Relaxed surfaces of Cs2EuBr4 (I4/mmm)

Miller indices refer to the conventional cell with roughly a = 5.9 Å, c = 18.4 Å. A slab's termination, or an adsorbate's site, needn't be the most stable one. Unless it was free, the lattice is the bulk crystal's, which may come from another functional.

A (001) slab (8 Br, 4 Cs and 2 Eu atoms, net moment 14 μB), relaxed in r2SCAN+rVV10:
14
Lattice="5.8144 0 0 0 5.8144 0 0 0 31.329" pbc="T T F"
Br 0 0 8.183
Cs 2.907 2.907 8.672
Eu 0 0 11.133
Br 2.907 0 11.167
Br 0 2.907 11.167
Cs 2.907 2.907 13.694
Br 0 0 14.123
Br 2.907 2.907 17.206
Cs 0 0 17.635
Br 2.907 0 20.162
Br 0 2.907 20.162
Eu 2.907 2.907 20.196
Cs 0 0 22.657
Br 2.907 2.907 23.146

A (100) slab (16 Br, 8 Cs and 4 Eu atoms, net moment 28 μB), relaxed in r2SCAN+rVV10:
28
Lattice="5.8144 0 0 0 18.0037 0 0 0 25.1016" pbc="T T F"
Br 2.907 0 7.94
Br 2.907 9.002 8.014
Eu 0 0 8.269
Br 0 2.947 8.66
Cs 0 6.428 8.694
Cs 0 11.576 8.694
Br 0 15.057 8.66
Cs 2.907 2.473 10.98
Br 2.907 6.025 11.04
Eu 2.907 9.002 10.957
Br 2.907 11.979 11.04
Cs 2.907 15.531 10.98
Br 0 0 11.175
Br 0 9.002 11.274
Br 2.907 0 13.828
Br 2.907 9.002 13.927
Eu 0 0 14.145
Br 0 2.977 14.062
Cs 0 6.529 14.121
Cs 0 11.475 14.121
Br 0 15.027 14.062
Cs 2.907 2.574 16.408
Br 2.907 6.055 16.442
Br 2.907 11.949 16.442
Cs 2.907 15.429 16.408
Eu 2.907 9.002 16.832
Br 0 0 17.088
Br 0 9.002 17.162

A (101) slab (24 Br, 12 Cs and 6 Eu atoms, net moment 42 μB), relaxed in r2SCAN+rVV10 with the first 20 atoms held:
42
Lattice="9.8963 0 0 3.4162 11.1158 0 0 0 32.9791" pbc="T T F"
Cs 7.61 3.744 12.951
Cs 9.318 9.302 12.951
Br 9.042 0.262 13.723
Br 10.75 5.82 13.723
Cs 2.286 2.339 14.495
Cs 3.994 7.897 14.495
Br 5.483 1.356 15.576
Br 7.192 6.914 15.576
Eu 8.188 0.525 16.49
Br 9.042 3.304 16.49
Eu 9.896 6.083 16.49
Br 10.75 8.862 16.49
Br 2.705 5.252 17.403
Br 4.413 10.809 17.403
Cs 5.902 4.269 18.484
Cs 7.61 9.827 18.484
Br 7.334 0.787 19.256
Br 9.042 6.345 19.256
Cs 10.474 2.864 20.029
Cs 12.183 8.422 20.029
Br 4.538 10.78 8.152
Cs 3.789 1.562 9.504
Cs 5.651 7.713 9.495
Br 8.667 6.472 10.466
Br 6.927 0.906 10.605
Eu 9.739 0.051 10.766
Eu 11.406 5.622 10.924
Br 10.702 2.815 11.07
Br 12.397 8.34 11.066
Br 4.35 4.757 11.243
Br 5.959 10.329 12.029
Br 5.646 7.394 20.95
Br 3.838 1.851 21.736
Br 7.383 3.792 21.91
Br 9.104 9.384 21.913
Eu 6.679 0.986 22.056
Eu 8.346 6.557 22.214
Br 11.157 5.702 22.374
Br 9.417 0.136 22.514
Cs 4.399 5.046 23.475
Cs 5.954 10.011 23.484
Br 7.066 6.944 24.827

A (110) slab (12 Br, 6 Cs and 3 Eu atoms, net moment 21 μB), relaxed in r2SCAN+rVV10 with the first 9 atoms held:
21
Lattice="8.2228 0 0 -4.1114 9.0019 0 0 0 28.7143" pbc="T T F"
Br 2.056 0 12.301
Br 6.167 0 12.301
Eu 4.111 0 14.357
Cs 0 2.513 14.357
Br 4.111 2.974 14.357
Br 0 6.028 14.357
Cs 4.111 6.488 14.357
Br 2.056 0 16.413
Br 6.167 0 16.413
Br 2.615 0 8.523
Eu 0.177 0 10.094
Br -0.297 2.894 10.477
Br 3.814 6.108 10.477
Cs 4.096 2.604 10.591
Cs -0.015 6.398 10.591
Cs 4.096 2.604 18.123
Cs -0.015 6.398 18.123
Br -0.297 2.894 18.237
Br 3.814 6.108 18.237
Eu 0.177 0 18.62
Br 2.615 0 20.191

A (213) slab (20 Br, 10 Cs and 5 Eu atoms, net moment 35 μB), relaxed in r2SCAN+rVV10 with the first 10 atoms held:
35
Lattice="9.8963 0 0 1.7081 12.8888 0 0 0 28.299" pbc="T T F"
Br 9.185 5.34 12.94
Br 2.067 1.038 12.962
Br 5.626 3.189 12.951
Cs 8.766 9.33 13.95
Eu 4.772 0.679 14.144
Br 5.626 7.123 14.144
Cs 2.486 4.917 14.338
Br 7.477 0.321 15.326
Br 2.067 8.907 15.348
Br 5.626 11.058 15.337
Br 7.377 12.696 7.51
Eu 8.291 10.752 9.34
Br 7.545 3.987 9.488
Cs 4.318 2.243 9.743
Cs 10.235 6.434 9.739
Br 6.99 8.308 10.238
Br 10.856 10.024 10.455
Br 3.58 5.76 10.775
Eu 6.449 5.702 11.647
Br 7.358 12.165 11.658
Cs 8.694 1.67 12.099
Cs 4.014 9.848 12.337
Br 3.735 2.117 16.411
Cs 7.063 4.146 16.553
Eu 4.829 8.533 16.729
Cs 2.536 12.727 16.781
Br 7.718 8.578 17.413
Br 0.587 4.23 17.51
Br 4.077 5.907 17.766
Cs 10.863 7.656 18.572
Cs 6.699 12.186 18.792
Br 3.685 10.01 18.933
Eu 3.077 3.334 19
Br 5.856 2.686 19.61
Br 1.967 0.89 19.965

A (310) slab (24 Br, 12 Cs and 6 Eu atoms, net moment 42 μB), relaxed in r2SCAN+rVV10 with the first 16 atoms held:
42
Lattice="12.8667 0 0 -0.2709 12.8639 0 0 0 27.4121" pbc="T T F"
Br 8.269 4.502 11.867
Br 1.7 10.934 11.867
Cs 8.481 0.777 12.787
Cs 11.998 4.369 12.787
Br 1.59 6.88 12.787
Eu 3.67 9.005 12.787
Br 5.751 11.129 12.787
Br 12.21 0.643 13.706
Br 5.641 7.075 13.706
Cs 3.072 0.509 14.625
Br 5.531 3.021 14.625
Eu 7.612 5.146 14.625
Br 9.692 7.27 14.625
Cs 12.151 9.782 14.625
Br 9.582 3.216 15.545
Br 3.014 9.648 15.545
Br 0.79 11.825 8.219
Br 6.32 2.542 8.987
Br 10.187 6.492 8.987
Eu 8.858 3.925 9.093
Cs 0.342 8.539 9.58
Cs 4.065 12.342 9.58
Br 4.381 8.309 9.976
Br 10.785 2.038 10.054
Eu -0.001 0.001 10.721
Br 2.093 2.066 11.315
Cs 4.379 4.715 11.264
Cs 7.974 8.386 11.264
Br 10.574 10.728 11.315
Eu 11.621 1.22 16.435
Br 0.474 3.634 16.427
Br 8.972 12.314 16.427
Cs 3.22 6.055 16.511
Cs 6.61 9.517 16.511
Br 7.055 5.69 17.474
Br 0.413 12.195 17.465
Cs 6.955 2.027 17.735
Cs 10.716 5.868 17.735
Br 0.373 8.139 17.861
Br 4.467 12.319 17.861
Eu 2.465 10.185 18.364
Br 4.443 8.248 19.141

A (211) slab (16 Br, 8 Cs and 4 Eu atoms, net moment 28 μB), relaxed in r2SCAN+rVV10 with the first 11 atoms held:
28
Lattice="9.8963 0 0 4.7721 11.9491 0 0 0 26.3151" pbc="T T F"
Br 3.775 5.863 11.625
Br 9.042 1.048 12.05
Eu 6.48 7.023 12.05
Br 9.185 8.183 12.475
Cs 12.382 9.554 12.978
Br 7.334 4.56 13.337
Cs 7.058 11.515 13.696
Br 5.483 0.937 14.199
Eu 8.188 2.097 14.624
Br 5.626 8.071 14.624
Br 10.893 3.257 15.049
Br 9.061 2.568 8.204
Cs 8.741 9.45 9.146
Eu 9.798 0.09 9.408
Br 7.558 6.048 9.521
Br 11.825 10.93 9.542
Br 2.718 0.891 10.13
Cs 6 2.637 10.183
Br 5.547 9.578 10.912
Cs 10.446 4.393 10.991
Cs 4.222 4.458 14.994
Cs 9.06 6.403 15.944
Br 13.952 11.594 16.068
Br 6.982 3.266 17.113
Br 12.099 8.118 17.197
Eu 4.931 9.111 17.187
Cs 10.582 11.653 17.502
Br 7.742 9.45 17.816
